Relaxed surfaces of Sc5HfN5 (C2/m)

Miller indices refer to the conventional cell with roughly a = 10.2 Å, b = 4.5 Å, c = 6.4 Å, beta = 108.6°. A slab's termination, or an adsorbate's site, needn't be the most stable one. Unless it was free, the lattice is the bulk crystal's, which may come from another functional.

A (010) slab with O added as an adsorbate (Hf4N20OSc20), relaxed in RPBE with the first 22 atoms held:
45
Lattice="6.4483 0 0 -3.1942 9.6884 0 0 0 21.8254" pbc="T T F"
Sc 0 0 6.187
N 1.629 1.585 6.231
N 1.625 8.104 6.231
N 4.829 1.585 6.257
Sc -0.054 3.122 6.322
Sc 3.31 3.164 6.29
N -1.597 4.844 6.255
Sc -0.056 6.524 6.29
Sc 3.308 6.566 6.322
N -1.575 8.103 6.257
Hf 3.224 0 6.414
N 3.224 0 8.506
Sc 1.66 1.717 8.537
N 0.001 3.221 8.49
N 3.245 3.245 8.49
Hf -1.597 4.844 8.515
Sc 1.627 4.844 8.493
N 0.009 6.443 8.49
N 3.253 6.467 8.49
Sc 1.594 7.971 8.537
Sc 4.808 1.655 8.554
Sc -1.554 8.033 8.554
Hf 3.224 0 10.783
N 1.623 1.619 10.841
N 4.836 1.598 10.837
Sc -0.029 3.139 10.781
Sc 3.269 3.182 10.78
N -1.597 4.844 10.826
Sc -0.015 6.506 10.78
Sc 3.282 6.55 10.781
N -1.582 8.09 10.838
N 1.63 8.07 10.841
Sc 0 0 10.869
Hf 4.85 4.844 12.92
O 0 0.001 13.037
Sc 4.799 1.636 13.006
Sc 1.659 1.678 12.981
Sc 1.595 8.009 12.981
Sc -1.545 8.051 13.006
N 3.224 0 13.066
N -0.002 3.26 13.091
N 3.247 3.258 13.072
Sc 1.626 4.844 13.145
N 0.007 6.431 13.072
N 3.256 6.429 13.09

A (010) slab with H added as an adsorbate (HHf4N20Sc20), relaxed in RPBE with the first 22 atoms held:
45
Lattice="6.4483 0 0 -3.1942 9.6884 0 0 0 21.8254" pbc="T T F"
Sc 0 0 6.187
N 1.629 1.585 6.231
N 1.625 8.104 6.231
N 4.829 1.585 6.257
Sc -0.054 3.122 6.322
Sc 3.31 3.164 6.29
N -1.597 4.844 6.255
Sc -0.056 6.524 6.29
Sc 3.308 6.566 6.322
N -1.575 8.103 6.257
Hf 3.224 0 6.414
N 3.224 0 8.506
Sc 1.66 1.717 8.537
N 0.001 3.221 8.49
N 3.245 3.245 8.49
Hf -1.597 4.844 8.515
Sc 1.627 4.844 8.493
N 0.009 6.443 8.49
N 3.253 6.467 8.49
Sc 1.594 7.971 8.537
Sc 4.808 1.655 8.554
Sc -1.554 8.033 8.554
Sc 0 0 10.793
Hf 3.224 0 10.8
N 1.627 1.622 10.831
N 4.83 1.598 10.831
Sc -0.031 3.127 10.784
Sc 3.268 3.19 10.764
N -1.597 4.844 10.816
Sc -0.014 6.499 10.764
Sc 3.285 6.562 10.784
N -1.576 8.09 10.831
N 1.627 8.066 10.831
Hf -1.597 4.844 12.909
H 0 0 13.002
Sc 1.7 1.745 12.98
Sc 4.747 1.703 13.009
Sc 1.554 7.944 12.981
Sc -1.493 7.985 13.009
N 3.224 0 13.097
N -0.005 3.237 13.107
N 3.243 3.266 13.07
Sc 1.627 4.844 13.134
N 0.011 6.422 13.069
N 3.259 6.451 13.107

A (010) slab with OH added as an adsorbate (HHf4N20OSc20), relaxed in RPBE with the first 22 atoms held:
46
Lattice="6.4483 0 0 -3.1942 9.6884 0 0 0 21.8254" pbc="T T F"
Sc 0 0 6.187
N 1.629 1.585 6.231
N 1.625 8.104 6.231
N 4.829 1.585 6.257
Sc -0.054 3.122 6.322
Sc 3.31 3.164 6.29
N -1.597 4.844 6.255
Sc -0.056 6.524 6.29
Sc 3.308 6.566 6.322
N -1.575 8.103 6.257
Hf 3.224 0 6.414
N 3.224 0 8.506
Sc 1.66 1.717 8.537
N 0.001 3.221 8.49
N 3.245 3.245 8.49
Hf -1.597 4.844 8.515
Sc 1.627 4.844 8.493
N 0.009 6.443 8.49
N 3.253 6.467 8.49
Sc 1.594 7.971 8.537
Sc 4.808 1.655 8.554
Sc -1.554 8.033 8.554
Sc 0 0 10.761
Hf 3.224 0 10.79
N 1.616 1.612 10.848
N 4.84 1.592 10.844
Sc -0.031 3.134 10.779
Sc 3.268 3.191 10.759
N -1.597 4.844 10.816
Sc -0.014 6.497 10.759
Sc 3.285 6.555 10.779
N -1.586 8.097 10.844
N 1.638 8.076 10.848
Hf -1.597 4.844 12.91
Sc 1.701 1.745 12.977
Sc 4.746 1.704 13
Sc 1.552 7.944 12.977
Sc -1.491 7.984 13
N 3.224 0 13.084
N -0.004 3.253 13.101
N 3.244 3.267 13.081
Sc 1.627 4.844 13.135
N 0.01 6.422 13.081
N 3.259 6.436 13.102
O 0 0.001 13.411
H -3.192 9.687 14.387

A (010) slab with N added as an adsorbate (Hf4N21Sc20), relaxed in RPBE with the first 22 atoms held:
45
Lattice="6.4483 0 0 -3.1942 9.6884 0 0 0 21.8254" pbc="T T F"
Sc 0 0 6.187
N 1.629 1.585 6.231
N 1.625 8.104 6.231
N 4.829 1.585 6.257
Sc -0.054 3.122 6.322
Sc 3.31 3.164 6.29
N -1.597 4.844 6.255
Sc -0.056 6.524 6.29
Sc 3.308 6.566 6.322
N -1.575 8.103 6.257
Hf 3.224 0 6.414
N 3.224 0 8.506
Sc 1.66 1.717 8.537
N 0.001 3.221 8.49
N 3.245 3.245 8.49
Hf -1.597 4.844 8.515
Sc 1.627 4.844 8.493
N 0.009 6.443 8.49
N 3.253 6.467 8.49
Sc 1.594 7.971 8.537
Sc 4.808 1.655 8.554
Sc -1.554 8.033 8.554
Hf 3.224 0 10.786
N 1.628 1.62 10.828
N 4.83 1.602 10.826
Sc -0.027 3.137 10.787
Sc 3.268 3.175 10.799
N -1.597 4.844 10.827
Sc -0.014 6.513 10.799
Sc 3.281 6.551 10.787
N -1.576 8.086 10.826
N 1.626 8.069 10.828
Sc 0 0 10.894
Hf -1.597 4.844 12.923
N 0 0 13.045
N 3.224 0 13.042
Sc 1.622 1.634 13
Sc 4.835 1.593 13.027
Sc -1.581 8.095 13.027
Sc 1.632 8.054 13
N 0.002 3.277 13.066
N 3.247 3.27 13.061
N 0.008 6.419 13.061
N 3.253 6.413 13.066
Sc 1.627 4.844 13.151
